Relaxed structures from a DFT study of these cases:
- an O vacancy near the interface of amorphous Al2O3 on amorphous InGaZnO4
- an O vacancy with added H and F near the interface of amorphous Al2O3 on amorphous InGaZnO4

They can include metastable forms and reference structures, such as a clean host or a free molecule. Learned potentials proposed many of the starting structures, and made any amorphous part.

A periodic cell (Al52FGa20HIn20O157Zn20, charge +2), relaxed in r2SCAN:
271
Lattice="11 0 0 0 11 0 0 0 25.6374" pbc="T T T"
O 0.261 9.893 0.223
Ga 8.281 3.698 0.305
O 7.541 9.45 0.264
In 2.553 3.95 0.503
Zn 6.919 0.228 0.709
Zn 3.536 0.547 0.717
O 5.678 7.162 0.675
Ga 5.685 5.282 1.076
O 8.947 5.29 1.053
In 10.919 6.117 1.137
In 3.567 7.491 1.125
In 9.392 9.074 1.063
O 5.838 3.223 1.183
O 1.38 7.697 1.157
O 3.831 5.362 1.371
O 9.078 2.643 1.632
Zn 10.988 2.896 1.646
O 0.394 0.959 1.744
O 3.099 2.201 1.689
O 3.304 9.869 1.708
Zn 1.431 9.632 1.817
O 0.913 4.502 2.18
O 5.819 0.292 2.416
O 9.635 7.503 2.54
O 8.763 10.582 2.494
Ga 5.778 2.128 2.583
O 6.414 5.584 2.866
Zn 8.439 5.775 2.895
Ga 10.335 0.317 3.081
O 4.327 7.73 3.127
Ga 2.879 2.063 3.477
Zn 8.866 2.901 3.524
O 0.363 9.723 3.47
In 4.259 9.918 3.56
O 7.146 2.143 3.842
O 1.1 6.74 3.781
O 4.624 2.735 3.926
Zn 5.009 4.743 3.962
Ga 1.356 4.901 3.973
Ga 10.724 7.955 3.962
O 9.376 4.592 4.244
In 7.383 10.944 4.17
O 1.601 3.042 4.283
Zn 2.923 7.148 4.339
In 6.079 7.381 4.31
O 2.94 0.483 4.447
O 10.072 1.464 4.5
O 3.233 5.205 4.595
O 5.993 9.456 4.581
Zn 1.494 10.127 5.013
O 7.95 6.987 5.073
O 2.973 8.908 5.144
Ga 5.897 2.52 5.472
O 6.251 4.349 5.536
O 8.738 10.079 5.547
Zn 0.183 2.889 5.592
O 10.71 8.166 5.763
O 6.801 1.026 6.027
O 0.897 4.898 5.965
In 8.345 5.079 5.959
O 5.055 6.896 6.132
In 2.864 4.13 6.422
In 9.739 0.544 6.548
Zn 2.981 0.963 6.509
O 4.315 2.452 6.58
Zn 0.381 6.585 6.714
In 8.734 8.286 6.662
O 0.757 10.774 6.672
In 3.951 8.42 6.936
O 1.669 2.436 7.022
O 9.816 2.637 7.035
Zn 5.719 5.472 7.337
O 4.251 10.575 7.292
O 9.486 6.346 7.382
O 1.84 7.754 7.589
In 6.498 10.918 7.725
O 7.51 4.494 7.822
Ga 0.826 9.324 7.807
O 7.076 8.9 7.858
O 4.088 4.58 8.091
O 8.53 0.487 8.341
In 8.176 2.646 8.545
Ga 4.518 2.756 8.495
O 10.136 9.05 8.515
In 0.354 2.97 8.581
O 6.169 1.927 8.657
Zn 8.619 5.62 9.003
O 4.255 8.504 9.046
O 6.004 6.228 9.238
O 2.022 9.9 9.213
Ga 3.939 10.438 9.156
O 3.462 1.359 9.383
O 10.962 1.217 9.603
O 9.681 3.959 9.587
Zn 2.385 7.899 9.599
In 6.33 8.249 9.688
O 1.87 3.711 9.812
O 5.706 10.508 9.944
Zn 1.629 0.527 10.081
Ga 10.003 8.045 10.067
Ga 4.788 5.317 10.233
In 9.356 0.199 10.328
O 8.392 7.12 10.264
O 0.588 7.16 10.264
O 4.734 3.465 10.39
Zn 6.142 1.518 10.616
O 8.09 1.854 10.668
O 3.246 6.414 10.653
In 1.372 5.385 10.906
Ga 3.094 2.753 10.987
O 9.834 9.438 11.347
In 9.462 3.21 11.611
O 2.183 1.319 11.724
O 3.265 9.25 11.806
O 5.422 5.937 11.99
Zn 7.566 6.311 11.983
Ga 4.212 7.484 12
O 5.847 8.52 11.979
Zn 4.939 10.326 12.072
O 5.125 1.214 12.226
O 0.15 4.308 12.177
O 2.854 4.031 12.41
O 8.137 4.552 12.437
O 10.176 1.304 12.507
Ga 0.967 1.077 13.036
Ga 9.796 8.821 13.127
O 8.257 7.749 13.218
Al 1.359 3.921 13.376
Zn 4.35 4.898 13.371
Ga 2.232 8.991 13.353
O 3.248 7.301 13.539
O 0.455 7.984 13.506
Ga 5.845 1.891 13.74
O 7.689 2.141 13.826
Ga 6.662 8.508 13.77
O 5.756 3.724 13.936
O 1.28 10.543 13.92
Al 7.573 4.003 14.014
O 6.359 10.274 14.103
O 1.028 2.465 14.228
O 1.492 5.256 14.404
O 9.424 10.046 14.428
In 9.338 1.158 14.528
Al 0.755 6.796 14.782
F 9.2 3.724 14.945
O 7.358 5.501 15.006
O 3.065 9.257 15.073
O 5.73 7.653 15.207
O 4.129 5.697 15.316
Al 3.685 7.557 15.377
O 5.374 1.41 15.496
O 10.246 6.319 15.61
Al 1.809 10.343 15.722
Al 6.242 10.88 15.743
O 2.967 3.354 15.831
Al 5.793 5.656 15.889
Al 2.482 5.084 15.973
H 10.646 5.482 16.029
O 2.008 6.977 15.993
Al 1.248 2.472 16.092
Al 8.509 6.326 16.143
O 10.404 1.772 16.21
Al 9.39 9.594 16.167
O 2.109 0.946 16.289
O 8.305 8.152 16.258
O 0.204 9.695 16.422
O 8.008 10.885 16.427
Al 4.49 2.705 16.464
O 0.433 4.121 16.544
Al 9.707 3.362 16.786
O 5.666 4.057 16.815
O 5.502 9.724 16.805
Al 6.547 8.226 16.916
O 7.942 2.541 17.192
O 8.749 4.901 17.221
O 6.705 6.425 17.298
O 4.026 7.641 17.304
O 2.604 10.053 17.632
Al 7.194 4.037 17.698
O 2.518 5.164 17.772
Al 7.899 0.957 17.892
Al 4.14 9.295 17.855
O 4.18 1.852 17.956
O 1.393 2.438 18.125
Al 0.82 9.499 18.126
Al 2.513 0.956 18.174
Al 2.663 6.854 18.217
Al 1.083 4.258 18.432
O 10.074 3.288 18.614
O 1.264 7.865 18.551
O 6.412 0.447 18.661
O 6.795 8.489 18.692
O 10.084 9.018 18.674
O 10.994 5.617 18.826
O 0.823 0.111 18.93
O 9.323 0.7 18.855
Al 10.849 1.719 18.938
Al 7.148 6.744 19.126
Al 9.364 4.903 19.259
O 8.868 6.699 19.309
Al 10.614 7.316 19.275
O 7.364 4.602 19.35
Al 5.021 1.421 19.506
O 4.519 9.282 19.622
Al 6.338 9.888 19.839
Al 9.435 10.198 19.793
O 3.268 0.763 19.907
O 3.381 6.717 19.875
O 1.818 4.187 20.247
O 5.879 6.325 20.289
O 5.897 2.717 20.466
O 0.429 1.811 20.625
O 7.928 10.164 20.593
Al 4.773 7.686 20.716
Al 0.966 0.084 20.831
Al 6.07 4.557 20.783
O 5.504 0.271 20.906
O 2.03 9.643 20.879
O 9.71 4.634 20.987
Al 2.884 5.423 20.959
O 0.033 7.371 20.999
Al 3.72 10.361 21.002
O 10.414 10.298 21.188
O 6.168 8.691 21.439
Al 1.323 3.004 21.471
O 4.31 4.537 21.603
Al 6.529 1.591 21.84
Al 0.016 5.705 21.84
Al 1.606 8.071 21.773
O 3.599 8.188 22.012
O 1.806 6.219 22.117
Al 7.52 9.548 22.2
O 8.195 2.282 22.259
O 7.119 4.814 22.292
Al 8.783 4.121 22.405
O 2.678 2.403 22.503
O 1.01 0.318 22.64
O 0.473 3.971 22.64
O 3.838 10.871 22.807
Al 4.102 3.36 22.926
O 6.929 0.055 23.046
Al 10.573 10.159 22.962
O 5.564 2.373 23.145
O 9.768 5.875 23.141
O 9.003 9.026 23.052
O 0.707 8.724 23.294
Al 2.464 0.823 23.355
O 4.979 6.373 23.634
Al 4.125 7.859 23.646
Al 6.542 5.72 23.713
Al 9.257 7.403 23.797
Al 5.31 10.785 23.797
Al 8.666 1.67 23.876
O 9.961 0.495 24.223
O 9.29 3.484 24.184
O 7.549 7.115 24.214
Al 0.072 3.934 24.32
O 5.355 9.07 24.256
O 4.026 3.46 24.701
O 2.833 8.046 24.808
O 2.144 0.552 25.025
Al 5.69 2.635 25.026
Al 1.037 8.345 25.03
O 6.67 4.561 25.089
O 7.48 1.925 25.202
O 0.985 5.146 25.202
Al 6.546 8.184 25.224
O 5.181 0.786 25.274
O 10.235 7.634 25.272
O 0.557 2.58 25.353
Al 0.421 0.743 25.508

A periodic cell (Al52FGa20HIn20O157Zn20), relaxed in r2SCAN:
271
Lattice="11 0 0 0 11 0 0 0 25.6374" pbc="T T T"
O 7.609 9.493 0.198
O 0.303 9.923 0.195
Ga 8.287 3.765 0.339
In 2.574 3.961 0.516
O 5.672 7.167 0.56
Zn 3.608 0.551 0.743
Zn 7.093 0.278 0.814
Ga 5.695 5.303 1.072
O 8.955 5.357 1.061
In 3.575 7.529 1.097
O 1.403 7.735 1.121
In 9.44 9.102 1.055
O 5.909 3.256 1.174
In 10.953 6.16 1.214
O 3.844 5.397 1.309
O 9.109 2.681 1.601
O 3.342 9.813 1.601
O 0.408 0.966 1.735
O 3.119 2.229 1.655
Zn 0.01 2.898 1.687
Zn 1.462 9.665 1.845
O 0.953 4.492 2.164
O 5.799 0.324 2.353
O 8.731 10.682 2.36
O 9.635 7.565 2.525
Ga 5.766 2.156 2.584
O 6.389 5.587 2.834
Zn 8.426 5.853 2.941
Ga 10.314 0.326 3.061
O 4.29 7.707 3.09
Ga 2.826 2.066 3.454
Zn 8.843 2.922 3.509
O 0.346 9.752 3.462
In 4.239 9.898 3.517
O 1.025 6.743 3.678
O 7.148 2.142 3.805
O 4.571 2.74 3.893
Zn 4.96 4.758 3.961
Ga 1.313 4.902 3.979
Ga 10.706 8.002 3.987
In 7.328 10.971 4.128
O 2.883 0.4 4.165
O 9.383 4.604 4.214
O 1.563 3.032 4.309
Zn 2.851 7.147 4.282
In 6.029 7.357 4.302
O 10.069 1.504 4.439
O 5.997 9.422 4.476
O 3.175 5.219 4.577
O 7.94 6.933 4.966
Zn 1.552 10.231 5.012
O 2.92 8.877 5.109
O 8.758 10.085 5.39
Ga 5.692 2.502 5.502
O 6.157 4.305 5.502
Zn 0.112 2.988 5.636
O 10.659 8.184 5.787
O 6.523 0.946 5.913
O 0.832 4.955 5.904
In 8.3 5.025 5.933
O 5.02 6.869 6.114
In 9.737 0.58 6.42
In 2.772 4.166 6.452
O 4.116 2.441 6.598
In 8.632 8.29 6.565
O 0.798 10.814 6.71
Zn 0.263 6.575 6.758
In 3.851 8.35 6.927
Zn 2.707 0.986 7.046
O 9.704 2.675 6.982
O 1.486 2.574 7.137
Zn 5.661 5.443 7.321
O 4.103 10.47 7.312
O 9.376 6.358 7.374
O 1.734 7.721 7.595
In 6.289 10.888 7.651
O 7.4 4.463 7.752
O 6.989 8.895 7.768
Ga 0.77 9.322 7.829
O 8.386 0.47 8.073
O 4.016 4.588 8.129
In 8.047 2.589 8.445
Ga 4.364 2.734 8.549
O 6.029 1.903 8.622
O 10.069 9.098 8.586
In 0.213 3.077 8.728
Zn 8.488 5.561 8.979
O 3.234 1.242 9.123
O 4.159 8.392 9.05
O 5.945 6.163 9.227
Ga 3.799 10.296 9.213
O 1.886 9.825 9.316
O 9.412 3.863 9.571
Zn 2.238 7.707 9.566
In 6.288 8.201 9.612
O 10.803 1.262 9.725
O 1.73 3.884 9.913
O 5.566 10.475 9.934
In 9.258 10.901 9.91
Zn 1.52 0.557 10.089
Ga 9.966 7.928 10.076
Ga 4.633 5.286 10.154
O 8.306 7.092 10.209
O 0.489 6.981 10.327
O 4.544 3.401 10.403
Zn 6.047 1.424 10.561
O 8.003 1.519 10.575
O 3.175 6.415 10.708
Ga 2.852 2.961 11.137
O 9.777 9.377 11.286
In 1.265 5.367 11.422
In 9.264 2.852 11.518
O 2.147 1.366 11.712
Zn 7.475 6.245 11.837
O 3.351 9.34 11.793
O 5.405 5.917 11.926
Ga 4.21 7.5 11.923
O 5.885 8.472 11.97
O 0.011 3.687 12.071
Zn 5.058 10.317 12.1
O 5.213 1.21 12.283
O 8.061 4.457 12.259
O 2.757 4.19 12.5
O 10.102 1.166 12.83
Ga 9.793 8.841 13.031
Ga 0.94 1.266 13.071
Zn 4.319 4.88 13.25
O 8.301 7.659 13.214
Ga 2.32 9.163 13.316
O 0.58 8.307 13.441
O 0.647 5.642 13.517
O 3.289 7.375 13.5
Ga 6.698 8.428 13.719
Ga 5.868 1.969 13.76
Al 0.181 4.01 13.77
O 5.755 3.803 13.938
Al 7.564 4.049 13.864
O 7.722 2.245 14.023
O 1.518 10.77 13.977
O 6.341 10.184 14.067
O 1.035 2.605 14.334
F 9.558 4.013 14.533
Al 0.741 6.963 14.578
O 9.492 9.825 14.555
In 9.209 0.912 14.713
O 7.453 5.476 14.955
O 3.114 9.235 15.141
O 5.774 7.556 15.226
O 4.146 5.671 15.283
Al 3.687 7.513 15.292
O 5.273 1.378 15.454
O 10.269 7.09 15.572
O 2.027 6.756 15.735
Al 1.906 10.398 15.702
Al 6.186 10.858 15.668
Al 5.83 5.634 15.757
O 3.021 3.347 15.928
Al 8.67 6.363 15.945
Al 9.862 8.846 15.979
Al 1.317 2.52 16.102
O 0.773 4.43 16.075
Al 2.618 5.066 16.078
O 7.83 0.196 16.263
O 10.401 1.976 16.259
O 2.082 0.971 16.415
O 8.247 8.102 16.357
O 0.434 9.59 16.442
Al 4.545 2.677 16.483
H 0.26 5.069 16.596
O 5.662 4.061 16.752
O 5.56 9.675 16.794
Al 6.553 8.141 16.919
Al 9.459 3.246 16.968
O 8.883 4.932 17.031
O 7.813 2.661 17.325
O 6.687 6.269 17.349
O 4.023 7.627 17.309
Al 7.158 4.303 17.643
O 2.72 10.106 17.739
Al 7.825 0.979 17.84
O 2.668 5.195 17.88
Al 4.22 9.285 17.856
O 4.206 1.879 18.017
O 1.389 2.611 18.123
Al 2.561 0.977 18.222
Al 0.982 9.502 18.166
Al 2.848 6.86 18.389
O 1.396 7.812 18.527
O 6.403 0.407 18.676
O 9.989 3.283 18.651
O 6.818 8.423 18.702
O 10.261 8.99 18.716
O 9.325 0.698 18.75
Al 1.412 4.299 18.755
O 0.126 5.519 18.787
O 0.869 0.194 18.888
Al 10.846 1.754 18.909
Al 7.251 6.716 19.139
O 7.487 4.666 19.343
Al 9.455 4.889 19.331
O 9.005 6.677 19.27
Al 10.748 7.282 19.255
Al 5.065 1.411 19.549
O 4.585 9.261 19.637
Al 9.505 10.214 19.725
Al 6.389 9.875 19.831
O 3.282 0.776 19.98
O 3.491 6.707 20.03
O 5.976 6.318 20.318
O 1.98 4.226 20.439
O 5.987 2.725 20.46
O 8.001 10.145 20.539
O 0.493 1.899 20.582
Al 1.04 0.15 20.791
Al 6.166 4.554 20.808
Al 4.911 7.695 20.802
O 2.021 9.644 20.799
O 5.563 0.268 20.925
O 9.836 4.639 21.031
O 0.17 7.314 20.973
Al 3.752 10.299 21.043
O 10.456 10.406 21.145
Al 3.028 5.472 21.19
O 6.273 8.701 21.45
Al 1.369 2.987 21.584
O 4.43 4.504 21.665
Al 6.616 1.594 21.843
Al 1.658 8.127 21.793
Al 0.114 5.731 21.932
O 3.672 8.372 21.989
Al 7.612 9.587 22.179
O 8.27 2.318 22.256
O 7.201 4.843 22.294
O 1.907 6.299 22.255
Al 8.857 4.166 22.445
O 2.746 2.413 22.548
O 1.093 0.382 22.584
O 0.561 4.021 22.711
O 3.9 10.899 22.819
Al 10.629 10.228 22.929
O 7.017 0.079 23.024
Al 4.192 3.322 22.963
O 9.089 9.057 23.008
O 5.64 2.344 23.147
O 9.798 5.929 23.131
O 0.76 8.8 23.263
Al 2.53 0.826 23.381
O 5.036 6.489 23.382
Al 4.174 7.958 23.633
Al 6.562 5.777 23.686
Al 9.287 7.449 23.805
Al 5.39 10.852 23.807
Al 8.731 1.721 23.888
O 10.033 0.543 24.177
O 9.341 3.533 24.184
O 7.574 7.171 24.175
O 5.405 9.132 24.245
Al 0.109 3.961 24.388
O 4.096 3.486 24.706
O 2.852 8.057 24.749
O 2.191 0.561 25.031
O 6.683 4.612 25.049
Al 1.063 8.379 25.022
Al 5.748 2.639 25.054
O 7.539 1.96 25.193
O 1 5.193 25.232
O 10.281 7.666 25.245
Al 6.591 8.241 25.213
O 5.231 0.83 25.272
O 0.608 2.593 25.358
Al 0.477 0.761 25.53

A periodic cell (Al52FGa20HIn20O157Zn20, charge +2), relaxed in r2SCAN:
271
Lattice="11 0 0 0 11 0 0 0 25.6374" pbc="T T T"
O 7.593 9.483 0.233
O 0.291 9.918 0.231
Ga 8.299 3.75 0.338
In 2.584 3.959 0.522
O 5.686 7.174 0.615
Zn 3.586 0.549 0.729
Zn 7.01 0.259 0.758
Ga 5.702 5.303 1.082
O 8.967 5.337 1.086
In 3.581 7.521 1.099
O 1.405 7.727 1.146
In 9.428 9.097 1.068
O 5.903 3.25 1.193
In 10.955 6.153 1.205
O 3.851 5.388 1.349
O 9.109 2.669 1.621
O 3.346 9.822 1.625
O 3.117 2.221 1.667
Zn 0.012 2.899 1.674
O 0.421 0.97 1.753
Zn 1.466 9.659 1.848
O 0.94 4.49 2.199
O 5.819 0.312 2.383
O 8.758 10.645 2.426
O 9.639 7.555 2.547
Ga 5.784 2.146 2.594
O 6.398 5.589 2.862
Zn 8.438 5.835 2.942
Ga 10.337 0.324 3.073
O 4.298 7.712 3.102
Ga 2.843 2.055 3.46
Zn 8.85 2.913 3.514
O 0.37 9.748 3.486
In 4.255 9.9 3.522
O 1.036 6.738 3.727
O 7.155 2.135 3.836
O 4.589 2.729 3.907
Zn 4.963 4.743 3.955
Ga 1.33 4.897 3.995
Ga 10.72 8.005 3.99
In 7.346 10.956 4.131
O 2.913 0.404 4.207
O 9.363 4.591 4.248
Zn 2.862 7.147 4.281
In 6.033 7.354 4.294
O 1.613 3.033 4.354
O 10.091 1.493 4.467
O 6.006 9.418 4.501
O 3.192 5.219 4.596
O 7.929 6.938 4.997
Zn 1.571 10.23 5.016
O 2.931 8.872 5.121
O 8.754 10.079 5.434
Ga 5.727 2.486 5.502
O 6.161 4.3 5.516
Zn 0.132 2.963 5.646
O 10.651 8.173 5.793
O 6.587 0.95 5.95
O 0.844 4.929 5.93
In 8.278 5.033 5.942
O 5.042 6.87 6.12
In 9.743 0.568 6.437
In 2.792 4.112 6.429
O 4.158 2.41 6.61
In 8.643 8.279 6.579
Zn 0.27 6.562 6.736
O 0.793 10.795 6.706
In 3.864 8.34 6.921
O 9.737 2.641 7.01
Zn 2.757 0.969 7.05
O 1.514 2.535 7.148
Zn 5.654 5.423 7.322
O 4.131 10.448 7.302
O 9.382 6.347 7.381
O 1.737 7.718 7.582
In 6.322 10.868 7.662
O 7.418 4.443 7.76
O 7.022 8.872 7.789
Ga 0.783 9.317 7.829
O 8.417 0.448 8.103
O 4.014 4.57 8.1
In 8.072 2.573 8.462
Ga 4.395 2.731 8.563
O 10.085 9.101 8.583
O 6.063 1.903 8.65
In 0.24 3.055 8.737
Zn 8.502 5.54 8.988
O 4.17 8.373 9.038
O 3.295 1.203 9.126
O 5.936 6.153 9.217
Ga 3.842 10.273 9.209
O 1.913 9.805 9.303
Zn 2.233 7.692 9.547
O 9.435 3.841 9.576
In 6.28 8.183 9.617
O 10.889 1.206 9.655
O 5.653 10.428 9.847
O 1.729 3.897 9.909
In 9.327 10.921 9.926
Zn 1.599 0.537 10.105
Ga 9.957 7.925 10.063
Ga 4.631 5.295 10.176
O 8.296 7.095 10.182
O 0.469 6.971 10.292
O 4.529 3.422 10.394
Zn 6.096 1.341 10.556
O 8.053 1.503 10.573
O 3.166 6.431 10.699
Ga 2.85 2.99 11.151
O 9.737 9.375 11.261
In 1.249 5.378 11.425
In 9.254 2.865 11.563
O 2.162 1.389 11.712
Zn 7.469 6.268 11.842
O 3.373 9.381 11.786
O 5.397 5.937 11.915
Ga 4.207 7.521 11.91
O 5.896 8.478 11.928
O 0.017 3.686 12.081
O 8.042 4.477 12.223
Zn 5.054 10.318 12.247
O 5.243 1.212 12.253
O 2.757 4.227 12.496
O 10.101 1.144 12.791
Ga 9.787 8.867 13.026
Ga 0.936 1.278 13.061
O 8.296 7.681 13.17
Zn 4.311 4.915 13.272
Ga 2.314 9.18 13.306
O 0.566 8.324 13.402
O 0.62 5.676 13.48
O 3.285 7.401 13.477
Ga 5.873 2.007 13.733
Ga 6.697 8.415 13.717
Al 0.187 4.038 13.791
Al 7.581 4.08 13.849
O 5.767 3.832 13.911
O 7.735 2.263 13.956
O 6.281 10.172 14.035
O 1.511 10.78 13.96
O 1.027 2.607 14.317
F 9.53 4.042 14.473
O 9.469 9.841 14.543
Al 0.718 6.986 14.56
In 9.207 0.933 14.7
O 7.448 5.513 14.927
O 3.111 9.255 15.116
O 5.766 7.571 15.202
O 4.142 5.689 15.26
Al 3.677 7.532 15.282
O 5.261 1.397 15.411
O 10.247 7.108 15.553
Al 6.156 10.869 15.645
Al 5.828 5.646 15.745
O 2.017 6.773 15.7
Al 1.902 10.411 15.697
O 3.013 3.364 15.904
O 0.759 4.446 15.988
Al 8.65 6.376 15.96
Al 9.845 8.863 15.978
Al 1.309 2.534 16.089
Al 2.608 5.082 16.055
O 7.802 0.214 16.227
O 10.374 2.004 16.226
O 8.229 8.125 16.342
O 2.07 0.987 16.401
O 0.424 9.603 16.42
Al 4.533 2.689 16.464
H 0.238 5.067 16.523
O 5.654 4.074 16.726
O 5.545 9.685 16.778
Al 6.54 8.155 16.919
Al 9.427 3.235 16.99
O 8.864 4.922 17.01
O 7.781 2.656 17.329
O 6.686 6.282 17.329
O 4.011 7.638 17.29
Al 7.138 4.304 17.643
O 2.708 10.115 17.713
Al 7.806 0.97 17.826
Al 4.208 9.296 17.85
O 2.641 5.208 17.852
O 4.202 1.889 17.996
O 1.362 2.629 18.1
Al 0.967 9.509 18.147
Al 2.552 0.987 18.208
Al 2.836 6.868 18.375
O 1.385 7.822 18.516
O 6.388 0.404 18.67
O 9.315 0.69 18.726
O 9.959 3.277 18.664
O 6.798 8.428 18.7
O 10.247 8.993 18.693
Al 1.407 4.309 18.755
O 0.113 5.516 18.786
O 0.864 0.198 18.882
Al 10.834 1.756 18.914
Al 7.24 6.721 19.14
Al 10.741 7.286 19.249
O 7.47 4.68 19.339
Al 9.443 4.894 19.338
O 8.996 6.682 19.257
Al 5.059 1.426 19.539
O 4.568 9.272 19.633
Al 9.493 10.211 19.713
Al 6.378 9.883 19.831
O 3.28 0.793 19.962
O 3.481 6.706 20.013
O 5.969 6.33 20.328
O 1.983 4.223 20.434
O 5.975 2.737 20.465
O 7.991 10.146 20.535
O 0.491 1.9 20.579
Al 1.027 0.149 20.79
Al 6.156 4.567 20.818
Al 4.893 7.709 20.783
O 2.029 9.657 20.816
O 5.551 0.281 20.925
O 9.821 4.652 21.039
O 0.164 7.322 20.971
Al 3.75 10.33 21.029
O 10.448 10.396 21.136
Al 3.02 5.479 21.185
O 6.251 8.714 21.453
Al 1.368 2.987 21.582
O 4.425 4.524 21.684
Al 6.604 1.603 21.844
Al 1.658 8.127 21.796
Al 0.104 5.736 21.932
O 3.66 8.331 22
Al 7.604 9.588 22.175
O 8.264 2.32 22.267
O 7.195 4.844 22.309
O 1.893 6.293 22.255
Al 8.852 4.161 22.452
O 1.07 0.388 22.586
O 2.74 2.413 22.558
O 0.549 4.014 22.709
O 3.888 10.893 22.818
Al 10.619 10.223 22.923
O 7.011 0.081 23.03
Al 4.184 3.33 22.972
O 9.078 9.056 23.015
O 5.632 2.346 23.161
O 9.806 5.926 23.153
O 0.753 8.799 23.277
Al 2.514 0.821 23.376
O 5.029 6.469 23.485
Al 4.166 7.946 23.644
Al 6.569 5.769 23.708
Al 9.287 7.45 23.812
Al 5.379 10.844 23.797
Al 8.718 1.706 23.891
O 10.025 0.532 24.195
O 9.337 3.526 24.204
O 7.579 7.164 24.2
O 5.396 9.128 24.259
Al 0.11 3.954 24.386
O 4.095 3.481 24.723
O 2.848 8.064 24.773
O 2.176 0.544 25.03
Al 1.059 8.382 25.032
Al 5.746 2.642 25.059
O 6.694 4.607 25.081
O 7.532 1.954 25.206
Al 6.581 8.23 25.221
O 5.231 0.815 25.283
O 1.008 5.174 25.25
O 10.275 7.665 25.266
O 0.606 2.587 25.37
Al 0.464 0.755 25.532
